Relaxed structures from a DFT study of CH2CH adsorbed on Si-terminated ZrSi2(021) (axes c < a < b)

They can include metastable forms and reference structures, such as a clean host or a free molecule. Learned potentials proposed many of the starting structures, and made any amorphous part.

A slab (C2H3Si36Zr18), relaxed in rev-vdW-DF2 with the first 30 atoms held:
59
Lattice="9.9472 0 0 -3.7619 9.2084 0 0 0 25" pbc="T T F"
Si 2.498 0.55 6
Si 4.559 3.619 6
Si 6.621 6.689 6
Si 7.399 1.712 6.352
Si -0.487 4.781 6.352
Si 1.575 7.851 6.352
Zr 9.669 0.187 7.045
Zr 1.783 3.256 7.045
Zr 3.845 6.326 7.045
Zr 4.782 1.242 7.301
Zr 6.844 4.311 7.301
Zr -1.041 7.381 7.301
Si -0.833 2.787 7.994
Si 1.229 5.856 7.994
Si 3.291 8.926 7.994
Si 2.007 0.879 8.345
Si 4.068 3.949 8.345
Si 6.13 7.018 8.345
Si 5.917 2.707 9.291
Si -1.969 5.777 9.291
Si 0.093 8.846 9.291
Si 8.756 0.8 9.642
Si 0.871 3.869 9.642
Si 2.932 6.939 9.642
Zr 3.141 2.345 10.335
Zr 5.202 5.414 10.335
Zr -2.683 8.484 10.335
Zr 6.14 0.33 10.591
Zr 8.202 3.4 10.591
Zr 0.316 6.469 10.591
Si 0.508 1.877 11.275
Si 2.567 4.954 11.285
Si 4.637 8.028 11.277
Si 5.428 3.038 11.64
Si -2.472 6.125 11.656
Si -0.418 9.178 11.656
Si 7.241 1.823 12.591
Si -0.637 4.894 12.586
Si 1.418 7.944 12.591
Si 2.252 2.91 12.99
Si 4.338 6.023 13.011
Si -3.545 9.067 13.003
Zr 4.571 1.362 13.617
Zr 6.654 4.465 13.623
Zr -1.253 7.522 13.642
Zr -0.385 2.482 13.859
Zr 1.682 5.561 13.907
Zr 3.741 8.637 13.852
Si 3.989 3.976 14.417
Si 1.823 0.982 14.543
Si 5.964 7.157 14.547
Si 7.033 1.972 14.928
Si -0.864 5.022 14.92
Si 1.198 8.125 14.922
C 2.89 4.451 15.849
H 2.208 3.653 16.177
H 3.486 6.475 16.281
C 2.759 5.677 16.448
H 2.037 5.842 17.253

A slab (C2H3Si36Zr18), relaxed in rev-vdW-DF2 with the first 30 atoms held:
59
Lattice="9.9472 0 0 -3.7619 9.2084 0 0 0 25" pbc="T T F"
Si 2.498 0.55 6
Si 4.559 3.619 6
Si 6.621 6.689 6
Si 7.399 1.712 6.352
Si -0.487 4.781 6.352
Si 1.575 7.851 6.352
Zr 9.669 0.187 7.045
Zr 1.783 3.256 7.045
Zr 3.845 6.326 7.045
Zr 4.782 1.242 7.301
Zr 6.844 4.311 7.301
Zr -1.041 7.381 7.301
Si -0.833 2.787 7.994
Si 1.229 5.856 7.994
Si 3.291 8.926 7.994
Si 2.007 0.879 8.345
Si 4.068 3.949 8.345
Si 6.13 7.018 8.345
Si 5.917 2.707 9.291
Si -1.969 5.777 9.291
Si 0.093 8.846 9.291
Si 8.756 0.8 9.642
Si 0.871 3.869 9.642
Si 2.932 6.939 9.642
Zr 3.141 2.345 10.335
Zr 5.202 5.414 10.335
Zr -2.683 8.484 10.335
Zr 6.14 0.33 10.591
Zr 8.202 3.4 10.591
Zr 0.316 6.469 10.591
Si 0.519 1.889 11.266
Si 2.573 4.953 11.27
Si 4.641 8.021 11.27
Si 5.399 3.051 11.684
Si -2.481 6.122 11.663
Si -0.424 9.186 11.657
Si 7.228 1.83 12.604
Si -0.659 4.894 12.597
Si 1.408 7.967 12.593
Si 2.259 2.944 13.001
Si 4.296 6 12.997
Si -3.542 9.091 12.969
Zr 4.531 1.372 13.644
Zr -1.255 7.525 13.643
Zr 6.615 4.479 13.664
Zr -0.394 2.465 13.822
Zr 1.658 5.566 13.868
Zr 3.777 8.667 13.858
Si 5.966 7.117 14.43
Si 1.862 1.01 14.498
Si 3.861 4.101 14.549
Si -0.862 4.99 14.942
Si 1.21 8.101 14.926
Si 6.834 2.045 15.032
C 8.308 1.071 15.653
H -0.646 1.595 15.802
C 4.647 8.996 16.226
H 3.757 8.445 16.549
H 5.575 8.705 16.724

A slab (C2H3Si36Zr18), relaxed in rev-vdW-DF2 with the first 30 atoms held:
59
Lattice="9.9472 0 0 -3.7619 9.2084 0 0 0 25" pbc="T T F"
Si 2.498 0.55 6
Si 4.559 3.619 6
Si 6.621 6.689 6
Si 7.399 1.712 6.352
Si -0.487 4.781 6.352
Si 1.575 7.851 6.352
Zr 9.669 0.187 7.045
Zr 1.783 3.256 7.045
Zr 3.845 6.326 7.045
Zr 4.782 1.242 7.301
Zr 6.844 4.311 7.301
Zr -1.041 7.381 7.301
Si -0.833 2.787 7.994
Si 1.229 5.856 7.994
Si 3.291 8.926 7.994
Si 2.007 0.879 8.345
Si 4.068 3.949 8.345
Si 6.13 7.018 8.345
Si 5.917 2.707 9.291
Si -1.969 5.777 9.291
Si 0.093 8.846 9.291
Si 8.756 0.8 9.642
Si 0.871 3.869 9.642
Si 2.932 6.939 9.642
Zr 3.141 2.345 10.335
Zr 5.202 5.414 10.335
Zr -2.683 8.484 10.335
Zr 6.14 0.33 10.591
Zr 8.202 3.4 10.591
Zr 0.316 6.469 10.591
Si 0.518 1.882 11.269
Si 2.581 4.958 11.266
Si 4.635 8.023 11.27
Si 5.399 3.047 11.657
Si -2.486 6.12 11.684
Si -0.419 9.191 11.663
Si 7.232 1.828 12.593
Si -0.657 4.899 12.604
Si 1.403 7.964 12.597
Si 2.282 2.952 12.968
Si 4.321 6.013 13.001
Si -3.589 9.069 12.997
Zr 4.568 1.385 13.643
Zr 6.594 4.441 13.644
Zr -1.27 7.548 13.665
Zr 1.668 5.534 13.822
Zr -0.347 2.527 13.857
Zr 3.721 8.635 13.868
Si 1.842 0.979 14.43
Si 3.925 4.08 14.498
Si 5.923 7.17 14.549
Si 7.034 1.962 14.926
Si 1.201 8.059 14.942
Si -1.05 5.112 15.032
C 0.425 4.138 15.652
H 1.416 4.664 15.802
C 0.527 2.854 16.225
H -0.364 2.304 16.547
H 1.454 2.563 16.724

A slab (C2H3Si36Zr18), relaxed in rev-vdW-DF2 with the first 30 atoms held:
59
Lattice="9.9472 0 0 -3.7619 9.2084 0 0 0 25" pbc="T T F"
Si 2.498 0.55 6
Si 4.559 3.619 6
Si 6.621 6.689 6
Si 7.399 1.712 6.352
Si -0.487 4.781 6.352
Si 1.575 7.851 6.352
Zr 9.669 0.187 7.045
Zr 1.783 3.256 7.045
Zr 3.845 6.326 7.045
Zr 4.782 1.242 7.301
Zr 6.844 4.311 7.301
Zr -1.041 7.381 7.301
Si -0.833 2.787 7.994
Si 1.229 5.856 7.994
Si 3.291 8.926 7.994
Si 2.007 0.879 8.345
Si 4.068 3.949 8.345
Si 6.13 7.018 8.345
Si 5.917 2.707 9.291
Si -1.969 5.777 9.291
Si 0.093 8.846 9.291
Si 8.756 0.8 9.642
Si 0.871 3.869 9.642
Si 2.932 6.939 9.642
Zr 3.141 2.345 10.335
Zr 5.202 5.414 10.335
Zr -2.683 8.484 10.335
Zr 6.14 0.33 10.591
Zr 8.202 3.4 10.591
Zr 0.316 6.469 10.591
Si 0.509 1.875 11.28
Si 2.57 4.948 11.269
Si 4.639 8.036 11.298
Si 5.434 3.04 11.642
Si -2.472 6.131 11.661
Si -0.413 9.179 11.656
Si 7.238 1.832 12.6
Si -0.641 4.896 12.578
Si 1.405 7.949 12.599
Si 2.214 2.961 12.876
Si 4.342 6.089 13.004
Si -3.637 9.061 12.966
Zr 4.578 1.378 13.634
Zr 6.63 4.487 13.637
Zr -1.283 7.556 13.665
Zr -0.391 2.503 13.828
Zr 1.67 5.535 13.841
Zr 3.705 8.649 13.888
Si 3.967 3.961 14.363
Si 1.951 1.127 14.594
Si 5.949 7.197 14.571
Si 7.041 2 14.943
Si -0.867 5.023 14.907
Si 1.175 8.072 14.941
C 3.152 2.189 15.629
C 2.932 3.642 15.981
H 1.878 3.971 16.043
H 3.855 1.697 16.319
H 3.475 3.979 16.874
